Relaxed crystal structures

Sr2Ag2Sn (C2/c), relaxed in r2SCAN:
{"group": "C2/c", "cell": {"a": 10.635, "b": 6.08, "c": 8.901, "beta": 104.94}, "sites": [["Sr", "8f", 0.1506, 0.1449, 0.1507], ["Ag", "8f", 0.1357, 0.3661, 0.4955], ["Sn", "4e", 0, 0.6692, 0.25]]}

SrAgSn (Pnma), relaxed in r2SCAN:
{"group": "Pnma", "cell": {"a": 7.957, "b": 4.892, "c": 8.383}, "sites": [["Sr", "4c", -0.0045, 0.25, 0.7036], ["Ag", "4c", 0.1881, 0.25, 0.0828], ["Sn", "4c", 0.3057, 0.25, 0.4108]]}

Sr3AgSn2 (Pnma), relaxed in r2SCAN:
{"group": "Pnma", "cell": {"a": 13.33, "b": 4.704, "c": 13.171}, "sites": [["Sr", "4c", 0.0511, 0.25, 0.1239], ["Sr", "4c", 0.2148, 0.25, 0.8009], ["Sr", "4c", 0.3816, 0.25, 0.055], ["Ag", "4c", 0.1275, 0.25, 0.3728], ["Sn", "4c", 0.3047, 0.25, 0.494], ["Sn", "4c", 0.4789, 0.25, 0.812]]}

SrAgHg (Pnma), relaxed in r2SCAN:
{"group": "Pnma", "cell": {"a": 7.834, "b": 4.948, "c": 8.345}, "sites": [["Sr", "4c", 0.0045, 0.25, 0.2081], ["Ag", "4c", 0.3005, 0.25, 0.9142], ["Hg", "4c", 0.1983, 0.25, 0.5846]]}

Sr2AgGe2 (C2/m), relaxed in r2SCAN:
{"group": "C2/m", "cell": {"a": 11.471, "b": 4.628, "c": 11.446, "beta": 118.39}, "sites": [["Sr", "4i", 0.0931, 0, 0.3981], ["Sr", "4i", 0.293, 0, 0.8433], ["Ag", "4i", 0.4228, 0, 0.1758], ["Ge", "4i", 0.0503, 0, 0.9269], ["Ge", "4i", 0.3852, 0, 0.393]]}

SrMgAg (Pnma), relaxed in r2SCAN:
{"group": "Pnma", "cell": {"a": 7.833, "b": 4.688, "c": 9.098}, "sites": [["Sr", "4c", 0.0355, 0.25, 0.6779], ["Mg", "4c", 0.1341, 0.25, 0.0582], ["Ag", "4c", 0.2738, 0.25, 0.3765]]}

Sr2Ag2In (C2/c), relaxed in r2SCAN:
{"group": "C2/c", "cell": {"a": 10.706, "b": 6.16, "c": 8.849, "beta": 103.94}, "sites": [["Sr", "8f", 0.1494, 0.1451, 0.1493], ["Ag", "8f", 0.1339, 0.365, 0.4961], ["In", "4e", 0, 0.6599, 0.25]]}
